Relaxed surfaces of GeSb4Te7 (P-3m1)

Miller indices refer to the conventional cell with roughly a = 4.3 Å, c = 24.6 Å. A slab's termination, or an adsorbate's site, needn't be the most stable one. Unless it was free, the lattice is the bulk crystal's, which may come from another functional.

A (10-13) slab with H added as an adsorbate (Ge6HSb24Te42), relaxed in RPBE with the first 47 atoms held:
73
Lattice="8.5407 0 0 2.1352 26.4902 0 0 0 24.3547" pbc="T T F"
Ge 10.667 26.402 6.165
Te 8.55 24.676 6.348
Te 4.261 24.629 6.357
Te 2.133 16.962 6.652
Te 6.398 16.974 6.68
Sb 2.171 22.451 6.744
Te 4.24 20.191 6.764
Sb 6.412 22.045 6.798
Te 8.584 20.098 6.962
Sb 4.272 15.099 7.32
Sb 8.532 15.105 7.32
Te 2.132 12.537 7.586
Te 6.403 12.538 7.588
Te 4.276 4.949 7.886
Te 8.543 4.942 7.878
Sb 4.268 10.351 7.918
Sb 8.54 10.351 7.919
Te 2.133 8.199 8.261
Te 6.404 8.2 8.261
Sb 2.142 3.122 8.573
Sb 6.405 3.125 8.569
Te 8.552 0.476 8.911
Te 4.27 0.465 9.046
Ge 4.27 24.941 9.248
Ge 8.541 24.941 9.248
Te 2.135 22.887 9.658
Te 6.406 22.887 9.658
Sb 4.27 20.536 9.931
Sb 8.541 20.536 9.931
Te 4.27 15.341 10.251
Te 8.541 15.341 10.251
Te 2.135 18.454 10.329
Te 6.406 18.454 10.329
Sb 2.135 13.254 10.646
Sb 6.406 13.254 10.646
Te 4.27 10.922 10.927
Te 8.541 10.922 10.927
Sb 2.135 8.589 11.209
Sb 6.406 8.589 11.209
Te 2.135 3.389 11.526
Te 6.406 3.389 11.526
Te 4.27 6.503 11.604
Te 8.541 6.503 11.604
Sb 4.27 1.308 11.923
Sb 8.541 1.308 11.923
Te 4.27 25.447 12.197
Te 8.541 25.447 12.197
Te 4.264 21.234 12.898
Ge 6.363 23.153 12.908
Ge 2.168 23.196 12.953
Te 8.54 21.241 13.064
Sb 2.131 18.618 13.309
Sb 6.404 18.627 13.302
Te 6.404 13.662 13.608
Te 2.133 13.663 13.655
Sb 4.224 11.57 13.949
Sb 8.578 11.576 13.948
Te 4.271 16.823 14.018
Te 8.539 16.818 14.019
Te 6.409 9.265 14.327
Te 2.138 9.355 14.276
Sb 4.378 6.932 14.493
Sb 8.432 6.934 14.494
Te 8.482 1.681 14.912
Sb 4.254 26.214 15.046
Te 4.307 1.579 15.141
Te 2.157 4.847 15.134
Sb 8.484 25.872 15.101
Te 6.41 5.02 15.246
Te 2.138 23.579 15.738
Te 6.406 23.65 15.694
Ge 8.54 21.875 15.821
H 2.171 5.452 16.708

A (10-13) slab with H added as an adsorbate (Ge6HSb24Te42), relaxed in RPBE with the first 47 atoms held:
73
Lattice="8.5407 0 0 2.1352 26.4902 0 0 0 24.3547" pbc="T T F"
Ge 10.667 26.402 6.165
Te 8.55 24.676 6.348
Te 4.261 24.629 6.357
Te 2.133 16.962 6.652
Te 6.398 16.974 6.68
Sb 2.171 22.451 6.744
Te 4.24 20.191 6.764
Sb 6.412 22.045 6.798
Te 8.584 20.098 6.962
Sb 4.272 15.099 7.32
Sb 8.532 15.105 7.32
Te 2.132 12.537 7.586
Te 6.403 12.538 7.588
Te 4.276 4.949 7.886
Te 8.543 4.942 7.878
Sb 4.268 10.351 7.918
Sb 8.54 10.351 7.919
Te 2.133 8.199 8.261
Te 6.404 8.2 8.261
Sb 2.142 3.122 8.573
Sb 6.405 3.125 8.569
Te 8.552 0.476 8.911
Te 4.27 0.465 9.046
Ge 4.27 24.941 9.248
Ge 8.541 24.941 9.248
Te 2.135 22.887 9.658
Te 6.406 22.887 9.658
Sb 4.27 20.536 9.931
Sb 8.541 20.536 9.931
Te 4.27 15.341 10.251
Te 8.541 15.341 10.251
Te 2.135 18.454 10.329
Te 6.406 18.454 10.329
Sb 2.135 13.254 10.646
Sb 6.406 13.254 10.646
Te 4.27 10.922 10.927
Te 8.541 10.922 10.927
Sb 2.135 8.589 11.209
Sb 6.406 8.589 11.209
Te 2.135 3.389 11.526
Te 6.406 3.389 11.526
Te 4.27 6.503 11.604
Te 8.541 6.503 11.604
Sb 4.27 1.308 11.923
Sb 8.541 1.308 11.923
Te 4.27 25.447 12.197
Te 8.541 25.447 12.197
Te 4.266 21.225 12.909
Ge 6.363 23.153 12.928
Ge 2.171 23.192 12.967
Te 8.54 21.233 13.08
Sb 2.125 18.578 13.297
Sb 6.407 18.586 13.291
Te 2.175 13.714 13.649
Te 6.358 13.712 13.649
Sb 4.27 11.376 13.936
Te 4.269 16.742 13.929
Te 8.539 16.731 13.907
Sb 8.537 11.729 14.144
Te 2.123 9.32 14.321
Te 6.418 9.325 14.323
Sb 8.547 6.719 14.538
Sb 4.267 6.804 14.534
Te 8.498 1.745 14.906
Sb 4.256 26.259 15.035
Te 4.295 1.644 15.112
Sb 8.494 25.931 15.088
Te 2.147 4.89 15.19
Te 6.401 4.896 15.21
Te 2.133 23.626 15.741
Te 6.411 23.688 15.702
Ge 8.539 21.914 15.825
H 8.536 12.02 15.871
